Relaxed structures: Fd-3m Si(111) on I4/mmm Bi2O2Se(112)

6 cells of Si(111) on 2 of Bi2O2Se(112), with [1-21] along [11-1]; the film is strained by +0.7% and −4.6% in the plane and +1.0% along its normal. The learned potential PET-MAD placed the film on the substrate, for up to three pairs of terminations. DFT then relaxed up to 6 Å on each side of the interface, with the rest of the substrate held and the rest of the film rigid, and the same atoms of each slab alone.

The interface (Bi36H6O36Se18Si96), relaxed in r2SCAN+rVV10:
192
Lattice="0 6.7008 0 -10.987 0 0 0 0 61.44" pbc="T T F"
Bi -8.242 0.804 6.791
Bi -2.749 0.804 6.791
O -9.552 5.794 7.129
O -6.933 5.794 7.128
O -4.059 5.794 7.129
O -1.439 5.794 7.128
Se -5.501 2.231 7.152
Se -0.007 2.231 7.152
Bi -8.243 4.15 7.763
Bi -2.75 4.15 7.763
Bi -5.495 6.309 8.715
Bi -0.002 6.309 8.715
Se -8.241 1.183 9.516
Se -2.748 1.183 9.516
O -9.591 4.517 9.534
O -6.894 4.517 9.532
O -4.098 4.517 9.534
O -1.4 4.517 9.532
Bi -5.492 2.854 10.218
Bi 0.001 2.854 10.218
Bi -8.24 5.119 11.313
Bi -2.747 5.119 11.313
Se -5.494 0.055 12.049
Se 0 0.055 12.049
O -9.614 3.405 12.049
O -6.867 3.405 12.049
O -4.12 3.405 12.049
O -1.373 3.405 12.049
Bi -8.24 1.692 12.784
Bi -2.747 1.692 12.784
Bi -5.494 3.993 13.818
Bi 0 3.993 13.818
O -9.614 2.279 14.554
O -6.867 2.279 14.554
O -4.12 2.279 14.554
O -1.373 2.279 14.554
Se -8.24 5.63 14.554
Se -2.747 5.63 14.554
Bi -5.494 0.566 15.29
Bi 0 0.566 15.29
Bi -8.24 2.867 16.324
Bi -2.747 2.867 16.324
O -9.614 1.153 17.059
O -6.867 1.153 17.059
O -4.12 1.153 17.059
O -1.373 1.153 17.059
Se -5.494 4.504 17.059
Se 0 4.504 17.059
Bi -8.24 6.141 17.795
Bi -2.747 6.141 17.795
Bi -5.494 1.741 18.829
Bi 0 1.741 18.829
O -9.614 0.027 19.565
O -6.867 0.027 19.565
O -4.12 0.027 19.565
O -1.373 0.027 19.565
Se -8.24 3.378 19.565
Se -2.747 3.378 19.565
Bi -5.494 5.015 20.3
Bi 0 5.015 20.3
Bi -8.24 0.615 21.334
Bi -2.747 0.615 21.334
Se -5.494 2.252 22.07
Se 0 2.252 22.07
O -9.614 5.602 22.07
O -6.867 5.602 22.07
O -4.12 5.602 22.07
O -1.373 5.602 22.07
Bi -2.747 3.919 22.669
Bi -8.242 3.734 23.084
Bi -10.827 6.104 23.797
Bi -5.654 6.104 23.797
Se -8.241 1.071 24.416
Se -2.747 1.154 24.522
O -4.091 4.451 24.483
O -1.404 4.451 24.485
O -9.715 4.375 24.635
O -6.767 4.375 24.635
Bi -5.251 2.73 25.129
Bi -0.245 2.73 25.131
Bi -2.749 5.025 26.3
O -4.117 3.4 26.893
O -1.382 3.4 26.894
Bi -8.241 3.726 27.251
Bi -8.243 0.037 27.779
Bi -2.751 1.929 27.767
Se -5.19 6.593 27.903
Se -0.31 6.594 27.902
O -9.798 3.115 28.562
O -6.686 3.116 28.563
Si -9.995 3.121 30.185
Si -6.491 3.121 30.187
Si -2.75 3.088 30.229
Si -4.668 6.456 30.177
Si -0.832 6.456 30.177
Si -8.243 6.434 30.411
Si -2.75 0.867 30.973
Si -4.613 4.24 30.954
Si -0.887 4.24 30.953
Si -10.069 0.948 31.101
Si -6.418 0.948 31.101
Si -8.244 4.249 31.18
Si -4.588 4.235 33.335
Si -0.912 4.235 33.334
Si -2.75 0.843 33.353
Si -10.087 0.902 33.433
Si -6.401 0.902 33.433
Si -8.244 4.238 33.488
Si -8.244 2.033 34.24
Si -4.556 2.047 34.197
Si -0.945 2.047 34.197
Si -10.098 5.394 34.22
Si -6.39 5.394 34.22
Si -2.75 5.363 34.191
Si -8.244 2.044 36.561
Si -4.582 2.044 36.561
Si -0.919 2.044 36.561
Si -10.075 5.394 36.561
Si -6.413 5.394 36.561
Si -2.75 5.394 36.561
Si -10.075 3.194 37.379
Si -6.413 3.194 37.379
Si -2.751 3.194 37.379
Si -8.244 6.544 37.379
Si -4.582 6.544 37.379
Si -0.919 6.544 37.379
Si -10.075 3.161 39.728
Si -6.413 3.161 39.728
Si -2.75 3.161 39.728
Si -8.244 6.511 39.728
Si -4.582 6.511 39.728
Si -0.919 6.511 39.728
Si -10.075 0.96 40.546
Si -6.413 0.96 40.546
Si -2.751 0.96 40.546
Si -8.244 4.311 40.546
Si -4.582 4.311 40.546
Si -0.919 4.311 40.546
Si -10.075 0.927 42.896
Si -6.413 0.927 42.896
Si -2.75 0.927 42.896
Si -8.244 4.277 42.896
Si -4.582 4.277 42.896
Si -0.919 4.277 42.896
Si -8.244 2.077 43.714
Si -4.582 2.077 43.714
Si -0.919 2.077 43.714
Si -10.075 5.428 43.714
Si -6.413 5.428 43.714
Si -2.751 5.428 43.714
Si -8.244 2.044 46.063
Si -4.582 2.044 46.063
Si -0.919 2.044 46.063
Si -10.075 5.394 46.063
Si -6.413 5.394 46.063
Si -2.75 5.394 46.063
Si -10.075 3.194 46.881
Si -6.413 3.194 46.881
Si -2.751 3.194 46.881
Si -8.244 6.544 46.881
Si -4.582 6.544 46.881
Si -0.919 6.544 46.881
Si -10.066 3.202 49.225
Si -6.404 3.202 49.225
Si -2.741 3.202 49.225
Si -8.235 6.552 49.225
Si -4.573 6.552 49.225
Si -0.91 6.552 49.225
Si -10.066 1.007 50.037
Si -6.404 1.007 50.037
Si -2.741 1.007 50.037
Si -8.235 4.357 50.037
Si -4.572 4.357 50.037
Si -0.91 4.357 50.037
Si -10.065 1.001 52.381
Si -6.403 1.001 52.381
Si -2.741 1.001 52.381
Si -8.234 4.351 52.381
Si -4.572 4.351 52.381
Si -0.909 4.351 52.381
Si -8.233 2.156 53.171
Si -4.571 2.156 53.171
Si -0.909 2.156 53.171
Si -10.065 5.506 53.171
Si -6.402 5.506 53.171
Si -2.74 5.506 53.171
H -8.231 2.163 54.665
H -4.569 2.163 54.665
H -0.906 2.163 54.665
H -10.062 5.514 54.665
H -6.4 5.514 54.665
H -2.737 5.514 54.665

The strained slab of Fd-3m Si(111) alone (H6Si96), relaxed in r2SCAN+rVV10:
102
Lattice="0 6.7008 0 -10.987 0 0 0 0 38.4" pbc="T T F"
Si -10.083 3.103 6.689
Si -4.589 6.453 6.689
Si -6.417 3.097 7.656
Si -2.762 3.097 7.657
Si -8.256 6.447 7.657
Si -0.923 6.447 7.656
Si -6.256 0.81 7.946
Si -2.923 0.81 7.946
Si -10.083 1.082 7.923
Si -8.416 4.16 7.947
Si -0.763 4.161 7.946
Si -4.59 4.432 7.923
Si -10.085 0.897 10.317
Si -6.409 0.89 10.328
Si -2.773 0.89 10.328
Si -8.266 4.241 10.329
Si -4.591 4.248 10.317
Si -0.916 4.241 10.329
Si -8.246 2.043 11.135
Si -0.936 2.043 11.135
Si -4.591 2.06 11.146
Si -10.085 5.41 11.147
Si -6.43 5.393 11.135
Si -2.753 5.393 11.135
Si -8.255 2.058 13.49
Si -4.593 2.058 13.49
Si -0.93 2.058 13.49
Si -10.086 5.409 13.49
Si -6.424 5.409 13.49
Si -2.762 5.409 13.49
Si -10.086 3.208 14.307
Si -6.424 3.208 14.307
Si -2.762 3.208 14.307
Si -8.255 6.559 14.307
Si -4.593 6.559 14.307
Si -0.93 6.559 14.307
Si -10.086 3.175 16.657
Si -6.424 3.175 16.657
Si -2.762 3.175 16.657
Si -8.255 6.525 16.657
Si -4.593 6.525 16.657
Si -0.93 6.525 16.657
Si -10.086 0.975 17.475
Si -6.424 0.975 17.475
Si -2.762 0.975 17.475
Si -8.255 4.325 17.475
Si -4.593 4.325 17.475
Si -0.93 4.325 17.475
Si -10.086 0.941 19.825
Si -6.424 0.941 19.825
Si -2.762 0.941 19.825
Si -8.255 4.292 19.825
Si -4.593 4.292 19.825
Si -0.93 4.292 19.825
Si -8.255 2.091 20.643
Si -4.593 2.091 20.643
Si -0.93 2.091 20.643
Si -10.086 5.442 20.643
Si -6.424 5.442 20.643
Si -2.762 5.442 20.643
Si -8.255 2.058 22.992
Si -4.593 2.058 22.992
Si -0.93 2.058 22.992
Si -10.086 5.409 22.992
Si -6.424 5.409 22.992
Si -2.762 5.409 22.992
Si -10.086 3.208 23.81
Si -6.424 3.208 23.81
Si -2.762 3.208 23.81
Si -8.255 6.559 23.81
Si -4.593 6.559 23.81
Si -0.93 6.559 23.81
Si -10.077 3.216 26.154
Si -6.415 3.216 26.154
Si -2.753 3.216 26.154
Si -8.246 6.566 26.154
Si -4.584 6.566 26.154
Si -0.921 6.566 26.154
Si -10.077 1.021 26.966
Si -6.415 1.021 26.966
Si -2.752 1.021 26.966
Si -8.246 4.371 26.966
Si -4.584 4.371 26.966
Si -0.921 4.371 26.966
Si -10.076 1.015 29.31
Si -6.414 1.015 29.31
Si -2.752 1.015 29.31
Si -8.245 4.365 29.31
Si -4.583 4.365 29.31
Si -0.921 4.365 29.31
Si -8.245 2.17 30.1
Si -4.582 2.17 30.1
Si -0.92 2.17 30.1
Si -10.076 5.52 30.1
Si -6.413 5.52 30.1
Si -2.751 5.52 30.1
H -8.242 2.178 31.593
H -4.58 2.178 31.593
H -0.917 2.178 31.593
H -10.073 5.528 31.593
H -6.411 5.528 31.593
H -2.748 5.528 31.593
